Relaxed surfaces of PtAg2Se (Cmcm)

Miller indices refer to the conventional cell with roughly a = 8.4 Å, b = 6.2 Å, c = 5.8 Å. A slab's termination, or an adsorbate's site, needn't be the most stable one. Unless it was free, the lattice is the bulk crystal's, which may come from another functional.

A (010) slab (12 Ag, 6 Pt and 6 Se atoms), relaxed in RPBE with the first 10 atoms held:
24
Lattice="5.8781 0 0 0 8.8068 0 0 0 23.7298" pbc="T T F"
Pt 0 4.403 10.31
Pt 2.939 4.403 10.31
Se 1.47 0 11.449
Ag 4.409 1.734 11.649
Ag 4.409 7.073 11.649
Ag 1.47 2.67 12.081
Ag 1.47 6.137 12.081
Se 4.409 4.403 12.281
Pt 0 0 13.42
Pt 2.939 0 13.42
Se 4.957 0 7.915
Se 1.495 4.403 8.337
Ag 4.273 2.536 8.787
Ag 4.273 6.271 8.787
Ag 1.162 1.715 8.881
Ag 1.162 7.092 8.881
Pt 3.282 0 9.662
Pt 0.343 4.403 14.068
Ag 4.101 2.688 14.849
Ag 4.101 6.119 14.849
Ag 1.334 1.868 14.942
Ag 1.334 6.939 14.942
Se 4.434 0 15.393
Se 2.018 4.403 15.815

A (010) slab with CO added as an adsorbate (12 Ag, 1 C, 1 O, 6 Pt and 6 Se atoms), relaxed in RPBE with the first 15 atoms held:
26
Lattice="5.8781 0 0 0 8.8068 0 0 0 23.7298" pbc="T T F"
Se 4.957 0 6.665
Se 1.495 4.403 7.087
Ag 4.273 2.536 7.537
Ag 4.273 6.271 7.537
Ag 1.162 1.715 7.631
Ag 1.162 7.092 7.631
Pt 3.282 0 8.412
Pt 0 4.403 9.06
Pt 2.939 4.403 9.06
Se 1.47 0 10.199
Ag 4.409 1.734 10.399
Ag 4.409 7.073 10.399
Ag 1.47 2.67 10.831
Ag 1.47 6.137 10.831
Se 4.409 4.403 11.031
Pt 5.791 8.76 12.213
Pt 2.842 8.714 12.251
Pt 0.358 4.461 12.821
Ag 4.142 2.585 13.436
Ag 3.925 6.083 13.44
Ag 1.292 1.851 13.655
Ag 1.173 7.022 14.008
Se 4.359 8.737 14.18
Se 2.075 4.259 14.508
C 1.298 7.165 16.239
O 1.439 7.053 17.367

A (010) slab with CO2H added as an adsorbate (12 Ag, 1 C, 1 H, 2 O, 6 Pt and 6 Se atoms), relaxed in RPBE with the first 15 atoms held:
28
Lattice="5.8781 0 0 0 8.8068 0 0 0 23.7298" pbc="T T F"
Se 4.957 0 6.665
Se 1.495 4.403 7.087
Ag 4.273 2.536 7.537
Ag 4.273 6.271 7.537
Ag 1.162 1.715 7.631
Ag 1.162 7.092 7.631
Pt 3.282 0 8.412
Pt 0 4.403 9.06
Pt 2.939 4.403 9.06
Se 1.47 0 10.199
Ag 4.409 1.734 10.399
Ag 4.409 7.073 10.399
Ag 1.47 2.67 10.831
Ag 1.47 6.137 10.831
Se 4.409 4.403 11.031
Pt 2.882 0.004 12.248
Pt 5.846 8.805 12.309
Pt 0.312 4.41 12.827
Ag 4.266 2.464 13.224
Ag 4.283 6.361 13.247
Ag 1.405 1.897 13.718
Ag 1.421 6.905 13.712
Se 4.333 0.018 14.276
Se 1.655 4.394 14.859
C 0.344 4.475 16.4
O 5.102 4.923 16.398
O 0.976 3.953 17.495
H 0.337 4.03 18.234

A (010) slab with CO2H added as an adsorbate (12 Ag, 1 C, 1 H, 2 O, 6 Pt and 6 Se atoms), relaxed in RPBE with the first 15 atoms held:
28
Lattice="5.8781 0 0 0 8.8068 0 0 0 23.7298" pbc="T T F"
Se 4.957 0 6.665
Se 1.495 4.403 7.087
Ag 4.273 2.536 7.537
Ag 4.273 6.271 7.537
Ag 1.162 1.715 7.631
Ag 1.162 7.092 7.631
Pt 3.282 0 8.412
Pt 0 4.403 9.06
Pt 2.939 4.403 9.06
Se 1.47 0 10.199
Ag 4.409 1.734 10.399
Ag 4.409 7.073 10.399
Ag 1.47 2.67 10.831
Ag 1.47 6.137 10.831
Se 4.409 4.403 11.031
Pt 2.892 -0.001 12.266
Pt 5.87 0.006 12.293
Ag 4.299 2.582 13.322
Ag 4.294 6.234 13.351
Ag 1.406 2.012 13.678
Ag 1.392 6.792 13.676
Se 4.388 0.012 14.205
Se 2.493 4.409 14.586
Pt 0.065 4.403 14.711
C 5.131 4.316 16.519
O 4.959 3.278 17.129
O 4.931 5.559 17.067
H 4.637 5.4 17.989

A (010) slab (12 Ag, 6 Pt and 6 Se atoms), relaxed in RPBE with the first 15 atoms held:
24
Lattice="5.8781 0 0 0 8.8068 0 0 0 23.7298" pbc="T T F"
Se 4.957 0 6.665
Se 1.495 4.403 7.087
Ag 4.273 2.536 7.537
Ag 4.273 6.271 7.537
Ag 1.162 1.715 7.631
Ag 1.162 7.092 7.631
Pt 3.282 0 8.412
Pt 0 4.403 9.06
Pt 2.939 4.403 9.06
Se 1.47 0 10.199
Ag 4.409 1.734 10.399
Ag 4.409 7.073 10.399
Ag 1.47 2.67 10.831
Ag 1.47 6.137 10.831
Se 4.409 4.403 11.031
Pt 5.797 0.003 12.21
Pt 2.868 0.01 12.254
Pt 0.319 4.409 12.817
Ag 4.049 2.708 13.594
Ag 4.064 6.144 13.561
Ag 1.263 1.884 13.712
Ag 1.273 6.938 13.711
Se 4.39 0.025 14.189
Se 1.999 4.413 14.563
